Relaxed structures: Pm-3m YPt3(110) on I-42d MgGeAs2(110)

2 cells of YPt3(110) on 1 of MgGeAs2(110), with [1-1-1] along [1-11]; the film is strained by +2.8% and −4.3% in the plane and +0.5% along its normal. The learned potential PET-MAD placed the film on the substrate, for up to three pairs of terminations. DFT then relaxed up to 6 Å on each side of the interface, with the rest of the substrate held and the rest of the film rigid, and the same atoms of each slab alone.

The interface (22 As, 11 Ge, 11 Mg, 24 Pt and 8 Y atoms), relaxed in r2SCAN+rVV10:
76
Lattice="6.9503 0 0 -1.8666 6.695 0 0 0 48" pbc="T T F"
As 2.468 0.635 7.348
As 5.219 4.189 7.719
Mg 2.816 3.087 8.123
Ge -1.378 6.536 8.214
Mg 3.424 0.009 9.745
As 5.889 0.876 9.726
Ge -0.911 3.312 9.841
As 1.388 4.115 10.009
As 4.881 4.086 11.861
As 2.451 0.913 12.045
Ge 2.564 3.351 11.987
Mg 5.074 6.686 11.977
As 1.503 4.267 13.971
Ge 3.475 0 14.075
Mg -0.933 3.348 14.075
As 5.785 0.754 14.179
As 2.31 0.754 16.073
Ge 0 0 16.177
Mg 2.542 3.348 16.177
As 4.978 4.267 16.28
As 5.911 0.92 18.174
Mg 3.475 0 18.278
Ge -0.933 3.348 18.278
As 1.377 4.102 18.382
As 4.852 4.102 20.276
Mg 0 0 20.38
Ge 2.542 3.348 20.38
As 2.436 0.92 20.484
As 1.503 4.267 22.378
Ge 3.475 0 22.481
Mg -0.933 3.348 22.481
As 5.785 0.754 22.585
As 2.287 0.768 24.444
Ge 6.934 0.007 24.598
Mg 2.595 3.335 24.575
As 5.008 4.282 24.7
Mg 1.601 6.485 26.489
As 5.859 0.909 26.599
Ge -0.926 3.354 26.71
As 1.449 3.941 26.822
As 2.807 0.976 28.7
As -1.282 4.67 28.805
Ge 2.359 3.385 29.047
Mg 6.153 0.572 29.189
Pt 3.812 4.802 30.39
Pt 1.322 1.575 30.531
Pt -0.773 3.118 30.522
Pt 1.835 6.519 30.544
Pt 6.024 0.606 31.918
Y 3.811 2.302 31.906
Y -0.605 5.641 31.866
Pt 1.603 4.008 31.953
Pt 3.971 4.832 33.346
Pt 1.412 1.461 33.36
Pt -0.782 3.139 33.375
Pt 1.755 6.489 33.379
Y 5.995 0.631 34.841
Pt 3.787 2.305 34.782
Y 1.589 3.982 34.836
Pt -0.624 5.646 34.772
Pt 1.409 1.474 36.246
Pt -0.783 3.138 36.248
Pt 3.951 4.822 36.246
Pt 1.759 6.485 36.248
Y 3.787 2.307 37.659
Y -0.621 5.655 37.659
Pt 5.992 0.635 37.794
Pt 1.583 3.982 37.794
Pt 1.411 1.475 39.267
Pt -0.78 3.139 39.267
Pt 3.953 4.822 39.267
Pt 1.761 6.487 39.267
Pt 3.791 2.308 40.397
Pt -0.617 5.656 40.397
Y 5.992 0.633 40.656
Y 1.583 3.98 40.656

The strained slab of Pm-3m YPt3(110) alone (24 Pt and 8 Y atoms), relaxed in r2SCAN+rVV10:
32
Lattice="6.9503 0 0 -1.8666 6.695 0 0 0 23.04" pbc="T T F"
Pt 1.391 1.461 6.536
Pt -0.773 3.104 6.536
Pt 3.932 4.808 6.535
Pt 1.769 6.451 6.536
Y 3.784 2.282 7.736
Y -0.625 5.63 7.736
Pt 5.988 0.609 7.84
Pt 1.579 3.956 7.84
Pt 1.412 1.444 9.275
Pt -0.796 3.12 9.276
Pt 3.953 4.792 9.275
Pt 1.746 6.468 9.276
Y 5.987 0.608 10.713
Pt 3.783 2.282 10.667
Y 1.579 3.956 10.713
Pt -0.625 5.63 10.667
Pt 1.404 1.45 12.113
Pt -0.788 3.114 12.116
Pt 3.946 4.797 12.113
Pt 1.754 6.461 12.116
Y 3.782 2.283 13.527
Y -0.627 5.631 13.527
Pt 5.987 0.611 13.662
Pt 1.578 3.958 13.662
Pt 1.405 1.451 15.134
Pt -0.786 3.115 15.135
Pt 3.947 4.798 15.134
Pt 1.756 6.462 15.135
Pt 3.786 2.284 16.265
Pt -0.623 5.632 16.265
Y 5.986 0.609 16.524
Y 1.578 3.956 16.524

The interface (22 As, 11 Ge, 11 Mg, 24 Pt and 8 Y atoms), relaxed in r2SCAN+rVV10:
76
Lattice="6.9503 0 0 -1.8666 6.695 0 0 0 48" pbc="T T F"
As 2.468 0.635 7.011
As 5.219 4.189 7.381
Mg 2.816 3.087 7.786
Ge -1.378 6.536 7.877
Mg 3.424 0.009 9.408
As 5.889 0.876 9.388
Ge -0.911 3.312 9.503
As 1.388 4.115 9.671
As 4.881 4.086 11.523
Ge 2.564 3.351 11.65
Mg 5.074 6.686 11.64
As 2.451 0.913 11.707
As 1.503 4.267 13.634
Ge 3.475 0 13.738
Mg -0.933 3.348 13.738
As 5.785 0.754 13.841
As 2.31 0.754 15.735
Ge 0 0 15.839
Mg 2.542 3.348 15.839
As 4.978 4.267 15.943
As 5.911 0.92 17.837
Mg 3.475 0 17.941
Ge -0.933 3.348 17.941
As 1.377 4.102 18.044
As 4.852 4.102 19.939
Mg 0 0 20.042
Ge 2.542 3.348 20.042
As 2.436 0.92 20.146
As 1.503 4.267 22.04
Ge 3.475 0 22.144
Mg -0.933 3.348 22.144
As 5.785 0.754 22.248
As 2.295 0.764 24.137
Ge 6.942 0.003 24.239
Mg 2.617 3.338 24.2
As 5.022 4.28 24.368
As 5.867 0.936 26.207
Ge -0.737 3.364 26.271
Mg 3.332 0.114 26.436
As 1.547 4.176 26.392
Mg 6.816 0.2 28.515
Ge 2.212 3.428 28.622
As 5.736 3.945 28.625
As 2.47 0.946 28.796
Pt 3.851 4.779 29.847
Pt 0.272 2.5 29.889
Y 4.295 2.002 30.934
Y -0.023 5.48 30.943
Pt 6.487 0.314 31.276
Pt 2.079 3.702 31.472
Pt 1.931 1.198 32.614
Pt -0.288 2.872 32.626
Pt 4.514 4.546 32.621
Pt 2.293 6.223 32.588
Pt 4.299 2.023 33.953
Pt -0.092 5.401 33.954
Y 6.511 0.366 34.133
Y 2.104 3.715 34.193
Pt 1.925 1.206 35.517
Pt -0.279 2.88 35.52
Pt 4.467 4.554 35.517
Pt 2.263 6.227 35.52
Y 4.307 2.037 36.91
Y -0.102 5.384 36.91
Pt 6.523 0.354 37.045
Pt 2.115 3.701 37.045
Pt 1.91 1.22 38.444
Pt -0.269 2.872 38.376
Pt 4.452 4.568 38.444
Pt 2.273 6.219 38.376
Pt 4.205 2.114 39.728
Pt -0.203 5.461 39.728
Y 6.447 0.411 40.056
Y 2.039 3.758 40.056
Pt -0.709 3.207 40.999
Pt 1.833 6.554 40.999

The strained slab of Pm-3m YPt3(110) alone (24 Pt and 8 Y atoms), relaxed in r2SCAN+rVV10:
32
Lattice="6.9503 0 0 -1.8666 6.695 0 0 0 24" pbc="T T F"
Pt 1.531 1.49 6.557
Pt 4.073 4.837 6.557
Y 4.241 2.071 7.47
Y -0.168 5.418 7.47
Pt 6.393 0.436 7.818
Pt 1.985 3.784 7.818
Pt 1.916 1.197 9.15
Pt -0.31 2.887 9.084
Pt 4.458 4.545 9.15
Pt 2.232 6.235 9.084
Pt 4.315 2.014 10.458
Pt -0.093 5.362 10.458
Y 6.503 0.353 10.627
Y 2.095 3.7 10.627
Pt 1.916 1.197 11.996
Pt -0.288 2.871 11.999
Pt 4.457 4.545 11.996
Pt 2.254 6.218 11.999
Y 4.298 2.028 13.389
Y -0.111 5.375 13.389
Pt 6.514 0.345 13.524
Pt 2.105 3.692 13.524
Pt 1.901 1.211 14.923
Pt -0.278 2.863 14.855
Pt 4.443 4.559 14.923
Pt 2.264 6.21 14.855
Pt 4.196 2.105 16.207
Pt -0.212 5.452 16.207
Y 6.438 0.402 16.535
Y 2.03 3.749 16.535
Pt -0.718 3.198 17.477
Pt 1.824 6.545 17.477

The interface (22 As, 11 Ge, 11 Mg, 24 Pt and 8 Y atoms), relaxed in r2SCAN+rVV10:
76
Lattice="6.9503 0 0 -1.8666 6.695 0 0 0 48" pbc="T T F"
As 2.468 0.635 7.199
As 5.219 4.189 7.57
Mg 2.816 3.087 7.974
Ge -1.378 6.536 8.065
Mg 3.424 0.009 9.596
As 5.889 0.876 9.577
Ge -0.911 3.312 9.692
As 1.388 4.115 9.86
As 4.881 4.086 11.712
Ge 2.564 3.351 11.838
Mg 5.074 6.686 11.828
As 2.451 0.913 11.896
As 1.503 4.267 13.822
Ge 3.475 0 13.926
Mg -0.933 3.348 13.926
As 5.785 0.754 14.03
As 2.31 0.754 15.924
Ge 0 0 16.028
Mg 2.542 3.348 16.028
As 4.978 4.267 16.131
As 5.911 0.92 18.025
Mg 3.475 0 18.129
Ge -0.933 3.348 18.129
As 1.377 4.102 18.233
As 4.852 4.102 20.127
Mg 0 0 20.231
Ge 2.542 3.348 20.231
As 2.436 0.92 20.335
As 1.503 4.267 22.228
Ge 3.475 0 22.332
Mg -0.933 3.348 22.332
As 5.785 0.754 22.436
Ge 0.03 0.045 24.416
As 2.352 0.778 24.399
Mg 2.605 3.389 24.424
As 5.031 4.33 24.479
As 5.958 1.039 26.391
Ge -0.703 3.474 26.369
As 1.564 4.332 26.625
Mg 3.425 0.276 26.844
As 5.137 3.881 28.457
Mg -1.721 6.677 28.452
Ge 2.617 3.69 28.78
As 2.439 1.295 29.415
Pt 3.873 5.249 30.217
Pt 0.532 0.631 30.946
Y 5.178 2.368 30.866
Y 1.051 5.461 30.877
Pt 2.878 1.42 32.301
Pt 0.682 3.088 32.341
Pt 5.54 4.865 32.358
Pt 3.3 6.582 32.392
Y 3.122 3.984 33.678
Pt 0.947 5.622 33.742
Pt 5.293 2.331 33.756
Y 0.585 0.641 33.855
Pt 2.973 1.486 35.196
Pt 0.77 3.173 35.24
Pt 5.495 4.796 35.225
Pt 3.286 6.483 35.226
Pt 0.588 0.639 36.64
Pt 3.13 3.987 36.64
Y 5.335 2.313 36.662
Y 0.926 5.66 36.662
Pt 2.959 1.481 38.058
Pt 0.765 3.145 38.058
Pt 5.501 4.828 38.058
Pt 3.307 6.493 38.058
Y 0.59 0.64 39.588
Pt 5.339 2.318 39.552
Y 3.132 3.988 39.588
Pt 0.931 5.665 39.552
Pt 2.986 1.464 40.812
Pt 0.741 3.168 40.815
Pt 5.528 4.811 40.812
Pt 3.283 6.515 40.815

The strained slab of Pm-3m YPt3(110) alone (24 Pt and 8 Y atoms), relaxed in r2SCAN+rVV10:
32
Lattice="6.9503 0 0 -1.8666 6.695 0 0 0 23.04" pbc="T T F"
Y 5.491 2.546 6.559
Y 1.083 5.894 6.558
Pt 0.745 0.873 6.797
Pt 3.287 4.22 6.797
Pt 5.317 0.04 7.925
Pt 3.124 1.706 7.925
Pt 0.908 3.388 7.925
Pt -1.285 5.053 7.925
Pt 5.491 2.546 9.402
Pt 1.082 5.894 9.402
Y 0.745 0.873 9.519
Y 3.286 4.22 9.519
Pt 5.311 0.044 10.923
Pt 3.128 1.702 10.923
Pt 0.903 3.391 10.923
Pt -1.28 5.049 10.923
Pt 0.744 0.873 12.346
Pt 3.286 4.221 12.346
Y 5.491 2.546 12.369
Y 1.082 5.894 12.369
Pt 5.329 0.032 13.765
Pt 3.115 1.714 13.764
Pt 0.921 3.379 13.765
Pt -1.294 5.062 13.764
Y 0.745 0.874 15.295
Pt 5.495 2.552 15.259
Y 3.287 4.222 15.295
Pt 1.086 5.899 15.259
Pt 5.305 0.054 16.521
Pt 3.142 1.698 16.519
Pt 0.897 3.401 16.521
Pt -1.267 5.045 16.519
